Monoclinic Ti6C5O from first principles

The starting structure is a guess, made by putting other elements into another crystal's structure, and relaxing or resizing it with learned potentials.

Method
r2SCAN: meta-GGA DFT (our DFT code), gave the structure
HSE06: hybrid DFT (our DFT code), at the r2SCAN geometry
PBEsol: plane-wave DFT (our DFT code), relaxed for itself

Computing times, on virtual CPUs of a shared Intel Xeon server
Method | k-points | One run
r2SCAN (our DFT code) | 8×8×7 | 95 s on 2 CPUs
r2SCAN (VASP) | 8×8×7 | not given
PBEsol (our DFT code) | 8×8×7 | 2.4 min on 4 CPUs
r2SCAN (our DFT code, second run) | 8×8×7 | 2.2 min on 1 CPU
HSE06 (our DFT code) | 8×8×7 | 3.3 min on 8 CPUs
PBEsol+DMFT (w2dynamics) | 6×8×8 | not given
One run is the wall time to compute the 12-atom cell from scratch, at fixed geometry with those k-points, plus any analysis of its bands, orbitals and charges, which differs between methods. DMFT's k-points and times are for primitive cells, which can have fewer atoms, and one run covers its bands and all the iterations of its loop.

The formation energy's elemental references include diamond-cubic C. HSE06 tends to make a metal's bands too wide and its moments too large, so a GGA is often nearer to measurement. The density of states is a broadened average over interpolated bands, and can be 20% or more from the value at the Fermi level itself.

Structure
data_Ti6C5O
_symmetry_space_group_name_H-M 'C2/m'
_symmetry_Int_Tables_number 12
_cell_length_a 5.291
_cell_length_b 9.159
_cell_length_c 5.287
_cell_angle_alpha 90
_cell_angle_beta 109.56
_cell_angle_gamma 90
loop_
_atom_site_label
_atom_site_fract_x
_atom_site_fract_y
_atom_site_fract_z
C1 0 0 0
C2 0 0.333 0
C3 0 0.1671 0.5
O1 0 0.5 0.5
Ti1 0.7558 0 0.243
Ti2 0.2452 0.1706 0.2476

Properties
Property | Method and value
Formation energy (eV/atom) | r2SCAN gives −1.399, PBEsol gives −1.281
Volume per atom (Å³) | r2SCAN gives 10.06, PBEsol gives 9.83
Density of states within 0.4 eV of E_F (states/eV per atom) | r2SCAN gives 0.26, HSE06 gives 0.21, PBEsol gives 0.27
Highest phonon at Γ (cm⁻¹) | PBEsol gives 721

It has no band gap in r2SCAN, and the states at the Fermi level are mainly Ti d. It has none in HSE06 either. Dynamical mean-field theory (PBEsol+DMFT in w2dynamics; U = 4.6 eV and J = 0.57 eV on Ti d; a static U of 8 eV on O p) describes the paramagnet at 600 K. Such results depend on U and J, and some true Mott insulators stay metals. The paramagnet is a Fermi liquid. It has a mass enhancement of 1.1 and no large unscreened d moment.

Stability
At 0 K, PBEsol finds no imaginary vibration at the zone centre.